Relaxed structures from a DFT study of an O vacancy near the interface of amorphous Al2O3 on amorphous In3GaZn2O8

They can include metastable forms and reference structures, such as a clean host or a free molecule. Learned potentials proposed many of the starting structures, and made any amorphous part.

A periodic cell (Al52Ga10In30O157Zn20, charge +2), relaxed in r2SCAN:
269
Lattice="11 0 0 0 11 0 0 0 26.1985" pbc="T T T"
O 0.315 10.047 0.228
O 7.548 9.455 0.302
In 8.273 3.431 0.462
Zn 3.574 0.35 0.748
In 2.599 3.747 0.662
O 5.591 7.174 0.682
Zn 6.85 0.193 0.803
O 9.278 5.082 1.097
Ga 5.79 5.279 1.05
In 3.498 7.46 1.077
In 9.402 9.079 1.137
O 6.024 3.17 1.187
O 1.336 7.704 1.155
O 3.905 5.227 1.411
In 0.127 5.995 1.417
Zn 0.096 2.401 1.633
O 3.308 9.678 1.737
O 9.235 2.203 1.839
O 3.36 2.015 1.932
Zn 1.368 9.688 1.934
O 1.111 3.945 2.294
O 5.899 0.098 2.509
O 9.495 7.432 2.451
O 0.913 0.772 2.616
O 8.957 10.445 2.739
O 6.601 5.613 2.794
Zn 8.544 5.635 2.79
In 5.412 2.124 2.858
O 3.997 7.282 3.158
Zn 4.189 5.223 3.386
Ga 2.414 1.509 3.474
In 4.415 9.49 3.516
Ga 10.449 0.058 3.615
O 0.33 9.375 3.64
Zn 9.04 2.614 3.694
O 0.64 6.458 3.662
O 7.264 1.919 3.991
Ga 10.264 7.687 4.146
O 4.752 3.57 4.213
O 9.611 4.424 4.156
O 3.62 0.36 4.327
Zn 2.399 7.138 4.292
O 6.248 8.933 4.259
In 7.414 10.673 4.264
In 0.776 4.404 4.36
In 6.514 6.889 4.547
O 10.174 1.376 4.852
O 1.855 2.552 4.903
O 2.694 5.313 4.868
O 8.612 7.055 5.067
O 3.109 8.71 5.273
Zn 1.327 9.397 5.314
O 6.979 4.803 5.737
In 6.621 2.692 5.785
O 8.906 10.104 5.824
O 10.96 8.012 5.91
In 3.435 3.818 5.995
Zn 4.473 0.427 6.057
O 6.487 0.434 6.096
In 9.043 4.94 6.135
O 5.375 6.95 6.305
Zn 1.43 1.504 6.573
O 4.729 2.317 6.591
O 0.239 4.659 6.636
O 0.961 10.629 6.713
In 9.619 0.796 6.856
O 8.522 2.782 6.865
In 8.924 8.328 6.957
Zn 0.483 6.543 7.079
In 4.072 8.268 7.165
Zn 6.01 5.444 7.295
O 2.338 2.88 7.597
O 9.436 6.358 7.673
O 4.379 10.346 7.686
O 1.929 7.691 7.847
O 4.3 4.744 8.018
Ga 0.978 9.343 8.067
In 6.619 10.784 8.131
O 0.11 1.621 8.225
O 7.221 8.753 8.173
In 4.193 2.614 8.617
In 0.515 3.66 8.591
O 10.29 8.928 8.664
O 8.624 0.519 8.755
O 6.093 1.743 8.907
In 7.95 2.779 8.908
O 6.956 4.79 8.914
Zn 8.67 5.663 9.313
O 4.343 8.066 9.317
O 1.802 9.982 9.56
Zn 1.285 0.874 9.671
O 9.616 3.933 9.674
Zn 2.428 7.356 9.759
In 3.869 10.195 9.882
In 4.978 5.306 9.958
O 3.16 1.345 10.127
In 6.655 8.355 10.149
O 1.755 3.94 10.234
Ga 10.246 8.101 10.327
O 5.974 10.378 10.262
O 8.603 7.23 10.472
O 4.748 3.366 10.613
O 0.683 7.023 10.661
In 9.428 0.394 10.788
Zn 5.986 1.665 10.93
O 7.965 1.919 10.939
O 3.287 6.188 11.102
O 6.081 6.565 11.131
Ga 3.038 2.93 11.219
O 0.343 1.216 11.32
O 9.838 9.5 11.56
In 9.148 3.273 11.909
In 1.412 5.335 11.888
O 3.674 9.534 11.946
Zn 7.878 6.438 12.163
In 4.505 7.479 12.261
O 10.719 4.285 12.533
O 6.255 8.666 12.549
O 5.194 1.281 12.633
O 7.718 4.604 12.57
O 2.697 3.759 12.772
Zn 5.421 10.399 12.767
O 9.574 1.3 13.141
Ga 0.431 1.293 13.22
Ga 9.846 8.921 13.333
In 2.341 9.323 13.509
O 8.603 7.563 13.55
O 0.526 8.257 13.7
O 3.379 7.49 13.936
Ga 5.738 2.101 14.167
O 5.506 3.94 14.171
O 1.097 5.572 14.152
O 1.268 10.973 14.218
Al 10.945 4.242 14.315
Al 7.362 4.261 14.269
Zn 3.643 4.38 14.296
O 7.529 2.48 14.494
O 0.715 2.645 14.454
In 7.012 8.521 14.562
O 6.232 10.456 14.63
O 9.342 9.928 14.811
O 9.293 4.552 14.912
Al 0.671 7.046 14.984
In 8.935 1.079 15.174
O 7.133 5.724 15.327
O 2.917 9.39 15.579
O 3.905 5.75 15.838
O 10.115 7.239 15.844
Al 3.538 7.64 15.819
O 5.103 1.567 15.867
Al 8.836 5.988 15.901
O 5.498 7.684 15.889
Al 1.673 10.546 16.038
O 2.881 3.48 16.123
Al 1.097 2.568 16.239
Al 6.003 0.067 16.257
O 1.834 6.951 16.256
Al 9.666 8.949 16.306
Al 5.618 5.843 16.355
O 0.486 4.291 16.521
O 10.257 2.049 16.568
Al 2.211 5.171 16.554
O 7.971 8.445 16.578
O 7.688 0.389 16.759
O 1.913 1.109 16.751
O 0.218 9.736 16.826
Al 4.41 2.872 16.894
O 5.619 4.171 17.175
Al 9.673 3.569 17.312
O 5.386 9.837 17.352
O 8.794 5.154 17.464
Al 6.423 8.265 17.458
O 7.946 2.884 17.787
O 3.778 7.752 17.82
O 6.505 6.403 17.924
Al 7.163 4.461 18.068
O 2.532 10.283 18.178
Al 7.814 1.23 18.314
O 2.37 5.254 18.326
Al 3.997 9.402 18.34
O 4.096 2.034 18.394
Al 2.443 1.13 18.637
Al 0.788 9.638 18.575
O 1.343 2.601 18.718
Al 2.602 6.925 18.856
O 6.367 0.621 19.135
O 10.147 3.516 19.093
O 1.251 8.01 19.089
Al 1.089 4.343 19.219
O 6.731 8.555 19.208
O 10.085 9.116 19.18
O 9.25 0.899 19.312
O 0.719 0.224 19.493
Al 10.812 1.862 19.482
O 0.003 5.742 19.451
Al 7.136 6.821 19.648
O 7.427 4.768 19.825
Al 4.979 1.585 19.933
Al 9.361 5.051 19.913
Al 10.606 7.458 19.858
O 8.864 6.826 19.952
O 4.449 9.384 20.121
Al 9.416 10.361 20.209
Al 6.301 10.017 20.263
O 3.257 0.922 20.371
O 3.346 6.757 20.464
O 5.862 6.418 20.848
O 5.832 2.87 20.942
O 1.829 4.282 20.911
O 7.907 10.223 21.026
O 0.394 1.92 21.221
Al 4.742 7.79 21.235
Al 6.072 4.67 21.312
Al 0.905 0.197 21.403
O 5.487 0.406 21.362
Al 3.733 10.535 21.45
O 2.033 9.832 21.532
O 9.763 4.646 21.598
Al 2.896 5.523 21.641
O 0.078 7.459 21.581
O 10.359 10.41 21.685
O 6.083 8.82 21.936
Al 1.322 3.073 22.107
O 4.309 4.611 22.232
Al 6.443 1.712 22.274
Al 1.63 8.158 22.367
Al 0.024 5.772 22.492
O 3.556 8.194 22.562
Al 7.493 9.577 22.62
O 8.111 2.296 22.678
O 7.123 4.863 22.823
O 1.791 6.298 22.772
O 2.721 2.416 23.026
Al 8.764 4.094 22.971
O 0.555 4.031 23.32
O 3.924 10.892 23.285
O 0.954 0.427 23.402
O 8.915 8.9 23.446
Al 10.391 10.002 23.389
O 6.98 0.085 23.547
Al 4.101 3.412 23.529
O 5.547 2.392 23.689
O 9.753 5.896 23.749
Al 2.59 0.841 23.866
O 0.677 8.804 23.85
Al 8.477 1.476 24.241
O 4.948 6.408 24.185
Al 4.096 7.889 24.198
Al 6.509 5.744 24.256
Al 5.364 10.788 24.328
Al 9.197 7.391 24.414
O 9.777 0.3 24.55
O 9.281 3.354 24.61
O 5.348 9.084 24.816
O 7.509 7.106 24.855
Al 0.023 3.815 24.965
O 3.997 3.378 25.321
O 2.77 8.056 25.339
Al 0.464 0.581 25.351
O 2.289 0.601 25.547
Al 5.677 2.584 25.602
O 6.592 4.58 25.6
Al 0.967 8.394 25.614
O 7.437 1.75 25.676
O 5.16 0.744 25.828
O 10.214 7.749 25.817
Al 6.519 8.208 25.834
O 0.373 2.292 25.872
O 1.002 4.903 25.972

A periodic cell (Al52Ga10In30O157Zn20, charge +2), relaxed in r2SCAN:
269
Lattice="11 0 0 0 11 0 0 0 26.1985" pbc="T T T"
O 0.363 10.101 0.204
In 8.336 3.434 0.341
O 7.524 9.425 0.303
In 2.571 3.761 0.6
Zn 3.547 0.376 0.748
O 5.607 7.107 0.654
Zn 6.811 0.156 0.828
Ga 5.777 5.217 1.048
O 9.29 5.111 1.054
In 3.523 7.453 1.093
In 9.396 9.126 1.148
O 6.002 3.164 1.17
O 1.365 7.74 1.185
O 3.89 5.21 1.419
In 0.132 6.037 1.412
Zn 0.074 2.484 1.558
O 3.308 9.704 1.742
O 9.219 2.256 1.811
O 3.364 2.053 1.914
Zn 1.362 9.718 1.93
O 1.095 3.998 2.282
O 5.863 0.122 2.538
O 9.44 7.464 2.467
O 0.886 0.832 2.557
Zn 8.509 5.657 2.724
O 8.913 10.518 2.681
O 6.576 5.589 2.797
In 5.409 2.161 2.854
O 4.003 7.283 3.177
Ga 2.38 1.563 3.416
Zn 4.145 5.201 3.389
Ga 10.42 0.124 3.541
In 4.361 9.527 3.549
Zn 9.005 2.695 3.65
O 0.279 9.432 3.619
O 0.616 6.513 3.675
O 7.255 1.97 3.986
O 9.578 4.492 4.144
Ga 10.207 7.721 4.146
O 4.727 3.56 4.245
In 7.369 10.697 4.225
In 0.742 4.453 4.342
Zn 2.385 7.153 4.286
O 6.202 8.948 4.256
O 3.508 0.391 4.357
In 6.446 6.899 4.529
O 10.17 1.441 4.792
O 1.834 2.607 4.848
O 2.676 5.327 4.89
O 8.544 7.095 5.094
O 3.034 8.749 5.26
Zn 1.242 9.405 5.324
O 6.92 4.859 5.734
O 8.856 10.132 5.743
In 6.595 2.741 5.779
O 10.879 8.064 5.903
O 6.4 0.465 6.015
In 3.395 3.816 6.022
Zn 4.416 0.533 6.054
In 8.989 5.052 6.109
O 5.287 6.988 6.301
Zn 1.535 1.416 6.398
O 0.213 4.743 6.605
In 9.622 0.844 6.748
O 4.73 2.391 6.682
O 0.808 10.708 6.671
O 8.54 2.874 6.832
In 8.877 8.407 6.948
Zn 0.449 6.648 7.118
In 4.006 8.326 7.157
Zn 5.921 5.481 7.28
O 2.279 2.716 7.545
O 9.45 6.462 7.688
O 4.335 10.389 7.665
O 1.853 7.896 7.851
In 6.54 10.771 8.027
O 4.236 4.761 8.094
O 7.2 8.751 8.231
Ga 0.986 9.582 8.167
In 0.388 3.601 8.42
O 8.505 0.465 8.475
O 10.921 1.52 8.551
In 4.154 2.676 8.748
O 6.973 4.857 8.847
O 10.286 9.169 8.798
O 6.106 1.74 8.868
In 7.938 2.798 8.874
Zn 8.684 5.704 9.301
O 4.243 8.143 9.337
O 9.593 3.973 9.645
O 1.782 10.383 9.569
Zn 2.468 7.344 9.717
In 3.837 10.225 9.899
Zn 1.526 1.438 9.979
O 1.748 3.621 9.961
In 5.113 5.309 9.984
In 9.822 0.289 10.159
In 6.806 8.45 10.283
O 5.969 10.414 10.263
O 3.459 1.355 10.371
Ga 10.342 8.089 10.351
O 0.745 6.924 10.507
O 8.681 7.252 10.5
O 5.085 3.387 10.653
Zn 6.334 1.328 10.838
O 8.251 1.72 10.796
O 3.361 6.113 11.044
O 6.15 6.62 11.168
O 0.27 1.35 11.447
In 1.608 4.98 11.492
O 10.008 9.542 11.526
Ga 3.922 2.569 11.788
In 9.383 3.121 11.826
O 3.636 9.562 11.987
Zn 7.998 6.332 12.158
In 4.515 7.486 12.246
O 10.879 4.415 12.457
O 7.892 4.475 12.49
O 6.231 8.761 12.539
O 5.192 1.39 12.632
O 2.848 3.652 12.739
Zn 5.268 10.42 12.865
Ga 0.418 1.286 13.337
Ga 9.878 8.935 13.286
O 9.608 1.548 13.373
O 8.592 7.605 13.477
In 2.284 9.255 13.532
O 0.508 8.127 13.716
O 3.381 7.457 13.918
O 5.507 3.961 14.027
Al 7.419 4.24 14.185
Al 10.999 4.218 14.199
Ga 5.75 2.144 14.277
Zn 3.623 4.442 14.334
O 1.243 10.923 14.258
O 0.783 2.681 14.549
In 7.054 8.594 14.539
O 7.492 2.516 14.642
O 6.185 10.535 14.617
O 1.206 5.379 14.697
O 9.39 4.571 14.828
O 9.341 9.921 14.778
Al 0.674 7.016 15.092
In 8.927 1.112 15.271
O 7.17 5.679 15.275
O 2.977 9.412 15.553
O 3.92 5.771 15.827
Al 3.578 7.658 15.827
O 5.537 7.69 15.845
O 5.039 1.581 15.904
Al 8.868 5.902 15.887
O 10.085 7.215 15.88
Al 1.71 10.521 16.091
O 2.854 3.505 16.16
Al 5.965 0.084 16.277
Al 5.652 5.838 16.32
O 1.869 7.079 16.344
Al 9.66 8.946 16.287
Al 1.085 2.573 16.355
Al 2.145 5.212 16.493
O 10.259 2.021 16.648
O 7.953 8.521 16.562
O 7.649 0.379 16.785
O 1.928 1.098 16.778
O 0.218 9.71 16.831
Al 4.355 2.897 16.947
O 0.477 4.203 17.017
O 5.62 4.16 17.146
O 5.375 9.838 17.35
O 8.772 5.067 17.431
Al 6.42 8.265 17.445
Al 9.688 3.509 17.457
O 3.856 7.752 17.825
O 7.926 2.822 17.863
O 6.535 6.395 17.887
Al 7.158 4.41 18.064
O 2.523 10.237 18.159
O 2.427 5.267 18.283
Al 7.801 1.17 18.369
O 4.082 2.014 18.425
Al 4.012 9.395 18.366
Al 0.776 9.585 18.59
Al 2.428 1.081 18.671
O 1.326 2.514 18.793
Al 2.641 6.916 18.819
Al 1.058 4.324 19.025
O 1.267 7.968 19.103
O 6.352 0.555 19.18
O 10.075 3.44 19.237
O 6.737 8.534 19.201
O 10.087 9.056 19.2
O 9.245 0.825 19.346
O 10.965 5.69 19.444
O 0.716 0.156 19.532
Al 10.803 1.808 19.551
Al 7.142 6.795 19.628
O 7.412 4.74 19.821
Al 4.96 1.524 19.939
Al 10.616 7.402 19.869
Al 9.354 5.015 20
O 8.856 6.791 19.989
O 4.46 9.355 20.141
Al 9.425 10.292 20.243
Al 6.311 9.962 20.302
O 3.271 0.84 20.38
O 3.373 6.748 20.437
O 1.82 4.257 20.819
O 5.869 6.391 20.829
O 5.825 2.831 20.91
O 7.917 10.163 21.067
Al 4.747 7.747 21.234
O 0.385 1.86 21.277
Al 6.049 4.646 21.277
Al 0.9 0.145 21.436
O 5.487 0.356 21.415
Al 3.729 10.462 21.497
Al 2.896 5.472 21.551
O 0.095 7.403 21.591
O 2.028 9.789 21.557
O 9.695 4.669 21.717
O 10.363 10.35 21.722
O 6.101 8.757 21.938
Al 1.36 3.062 22.042
Al 6.377 1.705 22.236
O 4.31 4.57 22.174
Al 1.651 8.112 22.372
Al 0.097 5.741 22.527
O 3.587 8.206 22.562
Al 7.522 9.461 22.64
O 8.076 2.123 22.688
O 1.875 6.279 22.732
O 7.103 4.763 22.793
Al 8.664 3.855 22.904
O 2.748 2.375 22.966
O 0.647 4.033 23.267
O 3.905 10.854 23.332
O 0.955 0.375 23.449
Al 10.433 9.952 23.427
Al 4.097 3.398 23.5
O 8.959 8.828 23.472
O 6.995 10.933 23.635
O 5.54 2.356 23.674
Al 2.587 0.851 23.88
O 0.708 8.748 23.869
O 10.139 5.949 23.994
O 4.992 6.363 24.129
Al 8.301 1.161 24.218
Al 6.544 5.684 24.231
Al 4.106 7.824 24.191
Al 5.34 10.709 24.366
Al 9.291 7.357 24.484
O 9.757 0.24 24.564
O 9.244 3.522 24.556
O 7.573 7.031 24.84
O 5.356 9.007 24.823
Al 10.955 4.074 24.874
Al 0.437 0.678 25.341
O 4.001 3.381 25.288
O 2.799 8.025 25.352
O 2.272 0.766 25.573
Al 5.676 2.578 25.593
O 6.586 4.523 25.573
Al 1.001 8.414 25.639
O 7.43 1.715 25.663
O 5.155 0.714 25.833
O 0.281 2.42 25.797
Al 6.551 8.138 25.818
O 10.229 7.812 25.908
O 1.044 4.988 25.965

A periodic cell (Al52Ga10In30O157Zn20), relaxed in r2SCAN:
269
Lattice="11 0 0 0 11 0 0 0 26.1985" pbc="T T T"
O 0.336 10.062 0.217
O 7.538 9.471 0.251
In 8.242 3.52 0.402
In 2.56 3.757 0.649
O 5.545 7.165 0.63
Zn 6.93 0.231 0.821
Zn 3.597 0.345 0.786
O 9.224 5.185 1.03
Ga 5.734 5.276 1.052
In 3.474 7.469 1.118
In 9.391 9.104 1.093
O 5.976 3.197 1.153
O 1.32 7.729 1.166
O 3.856 5.23 1.425
In 0.091 6.031 1.437
Zn 0.047 2.446 1.635
O 9.179 2.256 1.731
O 3.269 9.683 1.756
O 3.29 2.05 1.917
Zn 1.334 9.712 1.972
O 1.036 4.005 2.286
O 5.843 0.129 2.437
O 9.448 7.497 2.433
O 0.863 0.812 2.561
O 8.85 10.522 2.58
Zn 8.454 5.736 2.733
In 5.337 2.133 2.797
O 6.522 5.643 2.764
O 3.927 7.281 3.189
Zn 4.126 5.205 3.428
Ga 10.329 0.11 3.495
Ga 2.333 1.567 3.477
Zn 8.868 2.748 3.555
O 0.575 6.541 3.643
In 4.268 9.477 3.599
O 0.249 9.461 3.654
O 7.161 1.977 3.965
O 9.44 4.524 4.046
Ga 10.19 7.757 4.149
O 4.71 3.536 4.195
O 6.155 8.937 4.173
In 7.256 10.716 4.165
O 3.519 0.388 4.298
In 0.65 4.473 4.338
Zn 2.315 7.149 4.332
O 10.043 1.507 4.605
In 6.414 6.92 4.582
O 2.674 5.313 4.845
O 1.768 2.613 4.891
O 8.535 7.162 5.043
O 2.946 8.746 5.271
Zn 1.169 9.512 5.423
In 6.297 2.926 5.623
O 8.808 10.184 5.612
O 6.838 5.042 5.681
O 10.831 8.135 5.926
O 6.283 0.467 5.988
Zn 4.277 0.543 6.072
In 8.962 5.028 6.089
In 3.119 3.918 6.229
O 0.134 4.912 6.333
O 5.203 7.051 6.331
In 9.159 1.077 6.476
Zn 1.162 1.614 6.505
O 4.516 2.42 6.623
O 8.104 2.983 6.74
In 8.856 8.446 6.891
O 1.142 10.705 6.891
Zn 0.39 6.639 7.109
In 3.875 8.323 7.195
Zn 5.86 5.541 7.313
O 10.598 2.114 7.447
O 9.36 6.469 7.681
O 4.229 10.392 7.701
O 2.147 2.795 7.766
O 1.776 7.859 7.935
In 6.407 10.785 8.014
O 4.153 4.771 8.057
O 7.183 8.797 8.121
Ga 0.941 9.583 8.307
O 8.349 0.591 8.371
In 4.011 2.582 8.721
In 7.766 2.792 8.848
O 10.176 9.208 8.829
O 5.923 1.725 8.909
O 6.829 4.853 8.891
In 0.381 3.034 9.092
Zn 8.627 5.622 9.266
O 4.331 8.103 9.326
O 9.431 3.866 9.692
Zn 2.313 7.545 9.864
O 1.782 9.82 9.937
In 3.883 10.198 9.948
In 4.864 5.285 10.007
In 9.306 0.077 10.14
In 6.584 8.284 10.081
O 5.996 10.329 10.24
O 3.202 1.233 10.313
O 10.88 1.359 10.317
O 1.848 3.785 10.366
O 8.522 7.212 10.437
Ga 10.17 8.067 10.356
O 0.568 6.952 10.641
O 4.724 3.341 10.67
O 7.959 1.653 10.846
Zn 5.985 1.581 10.924
Zn 1.437 0.511 11.099
O 3.223 6.296 11.099
O 6.037 6.518 11.176
Ga 3.093 2.81 11.451
O 9.834 9.52 11.53
In 9.235 2.935 11.828
In 1.442 5.309 11.846
Zn 7.909 6.332 12.135
O 3.721 9.548 12.057
In 4.503 7.487 12.318
O 10.803 4.082 12.362
O 7.919 4.482 12.562
O 6.278 8.631 12.592
O 5.229 1.268 12.68
Zn 5.48 10.378 12.808
O 2.856 3.926 12.855
O 9.977 1.395 13.244
Ga 9.911 8.936 13.291
Ga 0.87 1.314 13.36
O 8.686 7.535 13.489
O 0.601 8.31 13.724
In 2.409 9.42 13.662
O 3.397 7.504 14.008
Al 10.967 4.156 14.098
O 0.976 5.58 14.053
Ga 5.861 2.055 14.197
O 5.658 3.899 14.227
Al 7.516 4.187 14.253
Zn 3.806 4.413 14.373
O 7.67 2.391 14.459
O 0.912 2.758 14.595
In 7.126 8.501 14.551
O 1.336 10.957 14.576
O 6.319 10.434 14.652
O 9.408 9.899 14.803
Al 0.741 7.029 14.949
O 9.447 4.471 14.959
In 9.15 1.063 15.161
O 7.277 5.672 15.327
O 3.047 9.359 15.73
O 10.194 7.22 15.846
O 5.224 1.548 15.914
O 4.033 5.744 15.895
Al 8.972 5.921 15.911
Al 3.626 7.61 15.858
O 5.614 7.66 15.909
O 3.004 3.493 16.211
O 1.906 6.864 16.232
Al 6.137 0.046 16.276
Al 1.202 2.592 16.347
Al 9.758 8.936 16.296
Al 1.815 10.52 16.275
Al 5.761 5.826 16.36
O 10.38 2.041 16.633
O 8.065 8.465 16.6
Al 2.353 5.156 16.674
O 7.822 0.381 16.762
O 2.028 1.147 16.898
Al 4.527 2.851 16.938
O 0.274 9.707 16.935
O 0.654 4.247 16.978
O 5.731 4.157 17.198
Al 9.785 3.541 17.385
O 5.482 9.83 17.377
O 8.89 5.124 17.491
Al 6.526 8.259 17.467
O 8.038 2.859 17.818
O 6.615 6.393 17.937
O 3.85 7.735 17.859
Al 7.263 4.433 18.089
O 2.577 10.258 18.217
Al 7.91 1.201 18.324
Al 4.072 9.395 18.335
O 4.196 2.036 18.447
O 2.535 5.274 18.432
Al 2.53 1.146 18.719
Al 0.821 9.614 18.675
O 1.431 2.566 18.902
Al 2.694 6.94 18.934
Al 1.11 4.348 19.102
O 6.456 0.6 19.153
O 10.186 3.479 19.177
O 1.318 7.99 19.151
O 6.806 8.541 19.228
O 10.14 9.084 19.278
O 9.317 0.875 19.359
O 0.03 5.739 19.427
O 0.763 0.193 19.584
Al 10.876 1.846 19.565
Al 7.196 6.807 19.667
O 7.484 4.743 19.848
Al 9.42 5.03 19.947
Al 10.653 7.428 19.897
Al 5.066 1.555 19.959
O 8.91 6.802 20.015
O 4.512 9.37 20.132
Al 6.363 9.999 20.275
Al 9.467 10.349 20.266
O 3.345 0.89 20.399
O 3.405 6.782 20.543
O 1.807 4.333 20.925
O 5.91 6.403 20.852
O 5.894 2.849 20.962
O 7.952 10.212 21.064
O 0.398 1.898 21.314
Al 6.114 4.651 21.308
Al 4.802 7.778 21.285
O 5.556 0.378 21.383
Al 0.925 0.185 21.48
Al 3.778 10.496 21.481
O 9.816 4.637 21.633
O 0.137 7.422 21.613
O 2.061 9.831 21.561
Al 2.92 5.514 21.658
O 10.384 10.397 21.755
O 6.142 8.794 21.965
Al 1.344 3.099 22.1
O 4.34 4.585 22.21
Al 6.481 1.694 22.298
Al 1.675 8.158 22.396
Al 0.091 5.758 22.53
O 3.602 8.266 22.583
O 8.143 2.289 22.693
Al 7.528 9.578 22.654
O 7.157 4.859 22.822
O 1.866 6.312 22.826
O 2.736 2.409 23.011
Al 8.79 4.085 22.973
O 0.615 4.051 23.346
O 3.959 10.915 23.299
O 0.989 0.405 23.456
Al 4.115 3.403 23.515
O 8.942 8.9 23.486
Al 10.417 9.997 23.452
O 7.008 0.085 23.574
O 5.56 2.389 23.688
O 9.796 5.892 23.775
Al 2.625 0.854 23.89
O 0.706 8.793 23.869
O 4.965 6.425 24.098
Al 6.516 5.755 24.233
Al 4.105 7.897 24.216
Al 8.501 1.485 24.264
Al 9.212 7.377 24.431
Al 5.387 10.795 24.356
O 9.801 0.318 24.586
O 9.31 3.361 24.605
O 5.351 9.09 24.818
O 7.515 7.106 24.851
Al 0.039 3.851 24.975
O 3.983 3.391 25.3
Al 0.505 0.606 25.377
O 2.784 8.049 25.358
O 2.327 0.625 25.571
Al 5.66 2.584 25.596
O 6.566 4.6 25.576
Al 0.986 8.401 25.634
O 7.433 1.781 25.664
O 5.162 0.76 25.835
O 10.226 7.765 25.818
Al 6.513 8.208 25.831
O 0.425 2.332 25.873
O 0.99 4.954 25.978
